Relaxed point defects in Cd4BeTe5 (P3m1)

Each is one defect in a periodic cell, named by the atoms that it adds and removes. Nearby atoms may have rearranged, and its site needn't be the most stable one. Unless it was free, the lattice is the bulk crystal's, which may come from another functional.

Be in place of one Te atom (Be9Cd32Te39, charge +2), loosely relaxed in r2SCAN+rVV10:
80
Lattice="8.9351 0 0 4.4676 7.738 0 0 0 37.2421" pbc="T T T"
Cd 6.763 4.141 0.107
Cd 11.128 4.163 0.113
Cd 4.496 0.33 0.158
Te 6.691 6.74 1.016
Te 11.272 6.763 1.022
Te 8.957 2.807 1.14
Te 4.491 2.908 1.096
Cd 6.724 6.544 3.879
Cd 11.244 6.548 3.882
Cd 9.021 2.632 4.005
Cd 4.556 2.667 3.964
Te 4.505 0.079 4.922
Te 8.976 0.077 5.015
Te 6.775 3.998 4.961
Te 11.241 3.997 4.958
Cd 4.436 0.125 7.763
Cd 6.66 4.022 7.798
Cd 11.149 4.01 7.789
Cd 8.894 0.144 7.853
Te 4.451 2.678 8.838
Te 8.917 2.719 8.853
Te 6.689 6.573 8.865
Te 11.135 6.558 8.864
Cd 4.497 2.483 11.646
Cd 8.965 2.49 11.656
Cd 6.738 6.352 11.667
Cd 11.197 6.351 11.669
Te 2.25 3.794 12.734
Te 6.712 3.794 12.734
Te 4.483 7.67 12.727
Te 8.951 7.67 12.736
Cd 6.639 3.819 15.53
Cd 11.108 3.812 15.531
Cd 8.872 7.678 15.528
Cd 13.336 7.683 15.522
Te 4.422 2.497 16.628
Te 8.885 2.5 16.63
Te 6.649 6.376 16.635
Te 11.12 6.37 16.634
Be 4.44 2.428 19.057
Be 8.906 2.443 19.06
Be 6.673 6.307 19.065
Be 11.144 6.313 19.064
Te 2.22 3.701 19.753
Te 6.681 3.706 19.762
Te 4.44 7.571 19.788
Te 8.912 7.568 19.795
Cd 2.158 3.677 22.521
Cd 6.675 3.709 22.536
Cd 4.359 7.457 22.573
Cd 8.868 7.563 22.587
Te 8.894 2.337 23.684
Te 4.435 2.408 23.707
Te 6.637 6.236 23.733
Te 11.085 6.183 23.748
Be 4.56 2.036 26.041
Be 8.939 2.853 25.98
Be 6.472 5.972 26.117
Be 11.226 6.062 26.163
Te 8.977 7.407 26.784
Te 6.778 3.556 26.911
Te 2.144 3.506 26.958
Te 4.414 7.021 27.072
Cd 4.481 0.369 29.418
Cd 4.322 5.573 29.431
Cd 10.27 3.634 29.666
Cd 7.23 3.652 29.735
Te 4.522 2.89 30.628
Te 6.844 6.568 30.701
Te 10.881 6.477 30.855
Be 8.842 5.245 31.084
Cd 8.971 3.172 32.764
Cd 4.587 2.765 33.508
Cd 6.772 6.734 33.655
Cd 11.441 6.584 33.791
Te 9.058 0.637 34.165
Te 11.161 3.926 34.437
Te 6.836 4.094 34.429
Te 4.625 0.213 34.547
Cd 8.983 0.362 37.102

Be in place of one Te atom (Be9Cd32Te39, charge -2), relaxed in r2SCAN+rVV10:
80
Lattice="8.9351 0 0 4.4676 7.738 0 0 0 37.2421" pbc="T T T"
Cd 4.569 0.115 0.153
Cd 6.491 3.878 0.372
Cd 11.045 3.995 0.459
Te 8.822 2.444 1.011
Te 6.726 6.54 1.043
Te 11.296 6.622 1.25
Te 4.325 2.548 1.438
Cd 0.38 0.163 2.92
Cd 4.495 2.145 4.526
Cd 9.033 2.152 5.04
Te 6.734 3.795 4.975
Te 2.323 4.024 4.988
Cd 4.287 5.977 5.04
Te 8.186 7.234 5.008
Be 1.354 0.106 5.175
Cd 0.145 0.14 7.327
Cd 4.252 0.001 7.714
Cd 6.632 3.94 7.768
Cd 11.053 4.083 7.788
Te 11.21 6.736 8.712
Te 4.358 2.605 8.831
Te 8.899 2.601 8.885
Te 6.566 6.452 9.015
Cd 11.273 6.527 11.455
Cd 4.478 2.51 11.575
Cd 9.06 2.543 11.621
Cd 6.818 6.29 11.724
Te 2.304 3.977 12.68
Te 4.557 7.718 12.742
Te 9.007 7.712 12.749
Te 6.736 3.724 12.777
Cd 11.148 3.981 15.435
Cd 4.445 0.088 15.495
Cd 8.887 0.101 15.484
Cd 6.663 3.943 15.513
Te 4.431 2.643 16.614
Te 8.944 2.659 16.603
Te 6.68 6.514 16.599
Te 11.155 6.512 16.62
Be 4.473 2.587 19.025
Be 8.96 2.596 19.015
Be 6.718 6.455 19.011
Be 11.185 6.457 19.029
Te 2.252 3.865 19.736
Te 6.719 3.857 19.715
Te 4.489 7.732 19.717
Te 8.95 7.727 19.726
Cd 4.409 0.004 22.525
Cd 8.886 0.003 22.514
Cd 6.646 3.871 22.515
Cd 11.105 3.881 22.534
Te 4.423 2.567 23.606
Te 8.888 2.559 23.614
Te 6.656 6.43 23.612
Te 11.13 6.443 23.617
Be 4.447 2.518 26.052
Be 8.915 2.507 26.06
Be 6.678 6.389 26.06
Be 11.153 6.392 26.063
Te 2.222 3.784 26.723
Te 6.687 3.787 26.733
Te 8.919 7.659 26.732
Te 4.458 7.66 26.769
Cd 8.869 -0.001 29.636
Cd 11.094 3.84 29.556
Cd 6.623 3.867 29.567
Cd 8.845 7.71 29.571
Te 4.406 2.538 30.611
Te 8.87 2.577 30.638
Te 11.093 6.397 30.597
Te 6.65 6.402 30.652
Cd 4.431 2.516 33.453
Cd 8.953 2.584 33.515
Cd 6.797 6.228 33.536
Cd 11.086 6.25 33.451
Te 4.46 7.631 34.155
Te 8.943 7.693 34.521
Te 6.65 3.716 34.628
Te 2.241 3.782 34.642
Cd 4.478 7.67 36.927

Be in place of one Te atom (Be9Cd32Te39, charge +1, atomic moments summing to 0.5 μB), loosely relaxed in r2SCAN+rVV10:
80
Lattice="8.9351 0 0 4.4676 7.738 0 0 0 37.2421" pbc="T T T"
Cd 4.434 0.319 0.11
Cd 11.044 4.135 0.112
Cd 6.572 4.266 0.229
Te 11.189 6.745 1.037
Te 6.596 6.87 1.117
Te 4.375 2.864 1.168
Te 8.815 2.891 1.177
Cd 6.679 6.598 3.933
Cd 11.186 6.565 3.858
Cd 4.485 2.683 3.988
Cd 8.963 2.672 3.998
Te 4.475 0.104 4.97
Te 8.9 0.114 5.024
Te 6.711 4.031 4.978
Te 11.177 4.031 4.989
Cd 4.421 0.179 7.786
Cd 8.875 0.189 7.839
Cd 6.651 4.068 7.792
Cd 11.124 4.066 7.803
Te 4.437 2.734 8.848
Te 8.9 2.755 8.864
Te 6.669 6.615 8.868
Te 11.124 6.61 8.883
Cd 4.509 2.516 11.645
Cd 8.972 2.522 11.657
Cd 6.744 6.383 11.662
Cd 11.208 6.383 11.675
Te 2.261 3.822 12.728
Te 6.724 3.826 12.73
Te 4.496 7.7 12.725
Te 8.96 7.701 12.729
Cd 2.223 3.822 15.519
Cd 6.684 3.817 15.524
Cd 4.445 7.69 15.515
Cd 8.915 7.678 15.518
Te 4.465 2.494 16.606
Te 8.939 2.506 16.61
Te 6.692 6.376 16.611
Te 11.166 6.376 16.621
Be 4.5 2.419 19.033
Be 8.961 2.424 19.037
Be 6.728 6.301 19.039
Be 11.201 6.297 19.051
Te 2.29 3.682 19.727
Te 6.736 3.684 19.696
Te 8.964 7.542 19.765
Te 4.503 7.559 19.755
Cd 6.707 3.627 22.468
Cd 2.227 3.693 22.506
Cd 4.458 7.429 22.552
Cd 8.938 7.515 22.574
Te 8.969 2.321 23.585
Te 4.512 2.342 23.693
Te 6.693 6.142 23.7
Te 11.176 6.188 23.701
Be 5.241 1.85 25.893
Be 8.987 2.943 25.862
Be 6.182 5.611 25.971
Be 11.236 6.024 26.158
Te 2.144 3.564 26.802
Te 9.221 7.415 26.772
Te 6.856 3.429 26.902
Te 4.441 6.864 27.041
Cd 9.951 4.028 29.214
Cd 4.637 0.302 29.452
Cd 4.398 5.465 29.455
Cd 7.305 3.486 30.035
Te 4.64 2.835 30.659
Te 6.89 6.598 30.701
Te 10.917 6.319 30.926
Be 8.808 5.116 31.165
Cd 8.759 3.319 33.017
Cd 4.56 2.709 33.561
Cd 6.608 6.808 33.56
Cd 11.405 6.528 33.874
Te 8.917 0.69 34.266
Te 4.525 0.134 34.545
Te 11.117 3.876 34.518
Te 6.607 4.247 34.625
Cd 8.866 0.439 37.142

Be in place of one Te atom (Be9Cd32Te39, charge -1, atomic moments summing to 0.5 μB), relaxed in r2SCAN+rVV10:
80
Lattice="8.9351 0 0 4.4676 7.738 0 0 0 37.2421" pbc="T T T"
Cd 4.587 0.116 0.201
Cd 6.492 3.87 0.336
Cd 11.086 4.022 0.404
Te 8.852 2.491 1.059
Te 6.709 6.534 1.111
Te 11.336 6.628 1.331
Te 4.332 2.563 1.451
Cd 0.41 0.217 2.857
Cd 4.491 2.155 4.444
Cd 9.028 2.217 4.88
Te 6.711 3.809 4.942
Te 11.271 4.049 4.965
Te 8.183 7.262 4.999
Cd 4.302 5.982 5.14
Be 1.391 0.163 5.187
Cd 0.076 0.042 7.424
Cd 4.244 0.046 7.707
Cd 6.577 3.922 7.734
Cd 11.056 4.049 7.761
Te 11.145 6.682 8.707
Te 4.343 2.61 8.845
Te 8.869 2.568 8.766
Te 6.587 6.427 8.977
Cd 11.224 6.502 11.483
Cd 4.478 2.528 11.615
Cd 9.051 2.495 11.551
Cd 6.758 6.314 11.731
Te 6.758 3.732 12.728
Te 11.196 3.945 12.651
Te 4.505 7.709 12.724
Te 8.972 7.711 12.722
Cd 11.143 3.963 15.435
Cd 4.44 0.072 15.5
Cd 8.888 0.094 15.499
Cd 6.673 3.926 15.498
Te 4.435 2.637 16.582
Te 8.941 2.65 16.589
Te 6.675 6.497 16.576
Te 11.152 6.498 16.596
Be 4.468 2.585 19.015
Be 8.952 2.591 19.019
Be 6.708 6.448 19.009
Be 11.176 6.451 19.024
Te 2.247 3.859 19.723
Te 6.715 3.852 19.705
Te 4.483 7.724 19.71
Te 8.946 7.722 19.709
Cd 4.42 0.003 22.522
Cd 8.893 0.007 22.519
Cd 6.653 3.876 22.519
Cd 11.115 3.88 22.536
Te 4.43 2.565 23.612
Te 8.895 2.563 23.623
Te 6.665 6.435 23.621
Te 11.138 6.442 23.624
Be 4.455 2.518 26.058
Be 8.923 2.51 26.071
Be 6.686 6.391 26.07
Be 11.163 6.396 26.073
Te 2.233 3.787 26.743
Te 6.693 3.788 26.749
Te 8.929 7.662 26.745
Te 4.467 7.664 26.788
Cd 8.874 0.009 29.643
Cd 11.111 3.84 29.566
Cd 6.621 3.862 29.573
Cd 8.857 7.724 29.573
Te 11.098 6.4 30.622
Te 4.415 2.538 30.664
Te 8.877 2.588 30.663
Te 6.661 6.405 30.665
Cd 11.096 6.247 33.446
Cd 4.464 2.482 33.496
Cd 8.974 2.593 33.511
Cd 6.798 6.242 33.509
Te 4.464 7.641 34.188
Te 8.951 7.658 34.598
Te 6.675 3.738 34.661
Te 2.266 3.784 34.671
Cd 4.471 7.7 36.932

One Be vacancy (Be17Cd72Te90, charge -2), relaxed in r2SCAN+rVV10:
179
Lattice="13.4027 0 0 6.7013 11.6071 0 0 0 37.2421" pbc="T T T"
Cd 0.013 0.007 0.106
Cd 4.481 0.009 0.102
Cd 8.949 0.008 0.1
Cd 2.247 3.877 0.106
Cd 6.712 3.877 0.11
Cd 11.18 3.878 0.107
Cd 4.478 7.746 0.107
Cd 8.949 7.747 0.105
Cd 13.415 7.743 0.101
Te 4.474 2.583 1.186
Te 8.942 2.583 1.184
Te 13.409 2.585 1.184
Te 6.708 6.456 1.186
Te 11.177 6.455 1.185
Te 15.642 6.453 1.185
Te 8.944 10.324 1.184
Te 13.411 10.321 1.179
Te 17.877 10.324 1.184
Cd 4.44 2.58 3.992
Cd 8.907 2.582 3.989
Cd 13.374 2.585 3.991
Cd 6.672 6.456 3.994
Cd 11.143 6.454 3.99
Cd 15.607 6.456 3.99
Cd 8.912 10.32 3.99
Cd 13.373 10.322 3.985
Cd 17.837 10.323 3.989
Te 4.448 0.006 5.068
Te 8.91 0.008 5.066
Te 13.381 0.005 5.054
Te 6.68 3.876 5.059
Te 11.145 3.877 5.059
Te 15.616 3.878 5.057
Te 8.916 7.745 5.063
Te 13.38 7.748 5.066
Te 17.845 7.749 5.063
Cd 4.484 0.01 7.889
Cd 8.939 0.017 7.884
Cd 13.409 0.013 7.87
Cd 2.245 3.89 7.875
Cd 6.713 3.878 7.878
Cd 11.173 3.891 7.878
Cd 8.958 7.763 7.883
Cd 13.413 7.76 7.885
Cd 17.865 7.769 7.883
Te 4.471 2.592 8.938
Te 8.941 2.593 8.946
Te 13.406 2.594 8.921
Te 6.704 6.469 8.906
Te 11.178 6.464 8.948
Te 15.637 6.464 8.946
Te 8.936 10.338 8.944
Te 17.871 10.343 8.949
Te 13.41 10.33 8.969
Cd 13.375 2.598 11.749
Cd 6.681 6.461 11.727
Cd 4.425 2.579 11.766
Cd 8.931 2.58 11.778
Cd 11.159 6.451 11.783
Cd 15.592 6.453 11.779
Cd 13.376 10.33 11.802
Cd 8.906 10.356 11.776
Cd 17.841 10.358 11.783
Te 13.382 0.029 12.827
Te 6.681 3.886 12.77
Te 11.156 3.879 12.833
Te 15.61 3.88 12.82
Te 8.912 7.758 12.779
Te 17.854 7.755 12.771
Te 4.446 0.017 12.853
Te 8.912 0.016 12.861
Te 13.384 7.754 12.858
Cd 6.716 3.875 15.587
Cd 4.476 7.744 15.588
Cd 8.958 7.772 15.598
Cd 4.455 0.038 15.702
Cd 8.962 0.007 15.712
Cd 13.404 0.186 15.678
Cd 11.322 3.799 15.686
Cd 15.491 3.802 15.668
Cd 13.415 7.737 15.709
Te 4.463 2.645 16.663
Te 8.945 2.622 16.662
Te 11.146 6.436 16.666
Te 15.672 6.432 16.664
Te 6.716 6.461 16.653
Te 8.9 10.33 16.67
Te 13.398 10.333 16.705
Te 17.916 10.305 16.664
Te 13.409 2.594 16.965
Be 4.516 2.78 19.119
Be 8.869 2.81 19.11
Be 10.979 6.42 19.119
Be 15.831 6.403 19.118
Be 6.705 6.465 19.103
Be 8.8 10.193 19.121
Be 17.986 10.172 19.125
Be 13.405 10.318 19.184
Te 4.466 0.005 19.768
Te 6.693 3.925 19.784
Te 2.47 4.018 19.78
Te 10.899 4.035 19.778
Te 4.505 7.715 19.786
Te 8.889 7.731 19.78
Te 13.394 7.756 19.766
Te 6.688 11.306 19.776
Te 15.625 11.587 19.764
Cd 4.478 0.006 22.537
Cd 2.29 3.922 22.52
Cd 11.132 3.913 22.512
Cd 13.404 7.777 22.536
Cd 6.701 11.572 22.509
Cd 15.627 11.598 22.533
Cd 6.714 3.859 22.588
Cd 8.945 7.761 22.581
Cd 17.87 7.753 22.586
Te 13.407 2.593 23.581
Te 4.47 2.576 23.697
Te 8.944 2.565 23.689
Te 6.705 6.452 23.683
Te 11.18 6.471 23.688
Te 15.622 6.477 23.693
Te 8.943 10.336 23.694
Te 13.398 10.334 23.705
Te 17.859 10.333 23.693
Be 13.394 2.585 26.007
Be 4.468 2.579 26.104
Be 8.919 2.577 26.098
Be 6.695 6.451 26.1
Be 11.158 6.46 26.097
Be 15.63 6.46 26.101
Be 8.932 10.314 26.102
Be 13.393 10.32 26.116
Be 17.855 10.313 26.101
Te 13.388 0.006 26.767
Te 6.69 3.871 26.797
Te 11.158 3.867 26.765
Te 15.619 3.868 26.767
Te 8.919 7.735 26.796
Te 13.389 7.742 26.797
Te 17.861 7.735 26.795
Te 11.157 11.604 26.804
Te 15.62 11.603 26.803
Cd 4.484 0.011 29.595
Cd 8.944 0.01 29.594
Cd 13.415 0.023 29.557
Cd 6.715 3.887 29.589
Cd 11.189 3.876 29.554
Cd 15.638 3.877 29.557
Cd 4.483 7.747 29.583
Cd 8.946 7.747 29.585
Cd 13.416 7.758 29.587
Te 4.469 2.595 30.678
Te 8.95 2.593 30.679
Te 13.409 2.59 30.683
Te 6.709 6.461 30.698
Te 11.178 6.45 30.675
Te 15.645 6.452 30.675
Te 8.934 10.328 30.676
Te 13.409 10.328 30.705
Te 17.885 10.328 30.678
Cd 4.436 2.573 33.46
Cd 8.907 2.572 33.462
Cd 13.372 2.57 33.469
Cd 6.671 6.437 33.483
Cd 11.135 6.435 33.456
Cd 15.61 6.435 33.458
Cd 8.901 10.307 33.458
Cd 13.37 10.304 33.489
Cd 17.844 10.307 33.459
Te 13.38 7.719 34.55
Te 6.678 3.856 34.558
Te 11.145 3.864 34.555
Te 15.613 3.862 34.554
Te 8.915 7.733 34.553
Te 17.843 7.733 34.556
Te 11.138 11.604 34.552
Te 15.618 11.601 34.55
Te 20.081 11.599 34.555
